Relaxed structures: La2Y2Si3

In La2Y2Si3 at 1.5 GPa, every Y atom was replaced by Sc, Gd or Lu. Each began in the structure of La2Y2Si3, and the atoms and the lattice relaxed at 1.5 GPa within its symmetry.

La2Y2Si3 (P-6m2), at 1.5 GPa, relaxed in LDA (Quantum ESPRESSO):
{"group": "P-6m2", "cell": {"a": 4.646, "c": 10.835}, "sites": [["La", "2i", "2/3", "1/3", 0.2313], ["Si", "1f", "2/3", "1/3", 0.5], ["Si", "2h", "1/3", "2/3", 0.1116], ["Y", "1a", 0, 0, 0], ["Y", "1d", "1/3", "2/3", 0.5]]}

La2Sc2Si3 (P-6m2), at 1.5 GPa, relaxed in r2SCAN (VASP):
{"group": "P-6m2", "cell": {"a": 4.488, "c": 11.417}, "sites": [["La", "2i", "2/3", "1/3", 0.2366], ["Sc", "1a", 0, 0, 0], ["Sc", "1d", "1/3", "2/3", 0.5], ["Si", "1f", "2/3", "1/3", 0.5], ["Si", "2h", "1/3", "2/3", 0.1047]]}

La2Sc2Si3 (P-6m2), at 1.5 GPa, relaxed in PBE (VASP):
{"group": "P-6m2", "cell": {"a": 4.484, "c": 11.368}, "sites": [["La", "2i", "2/3", "1/3", 0.2368], ["Sc", "1a", 0, 0, 0], ["Sc", "1d", "1/3", "2/3", 0.5], ["Si", "1f", "2/3", "1/3", 0.5], ["Si", "2h", "1/3", "2/3", 0.1052]]}

La2Sc2Si3 (P-6m2), at 1.5 GPa, relaxed in LDA (Quantum ESPRESSO):
{"group": "P-6m2", "cell": {"a": 4.393, "c": 11.173}, "sites": [["La", "2i", "2/3", "1/3", 0.2375], ["Sc", "1a", 0, 0, 0], ["Sc", "1d", "1/3", "2/3", 0.5], ["Si", "1f", "2/3", "1/3", 0.5], ["Si", "2h", "1/3", "2/3", 0.1051]]}

La2Lu2Si3 (P-6m2), at 1.5 GPa, relaxed in r2SCAN (VASP):
{"group": "P-6m2", "cell": {"a": 4.633, "c": 11.231}, "sites": [["La", "2i", "2/3", "1/3", 0.2328], ["Lu", "1a", 0, 0, 0], ["Lu", "1d", "1/3", "2/3", 0.5], ["Si", "1f", "2/3", "1/3", 0.5], ["Si", "2h", "1/3", "2/3", 0.108]]}
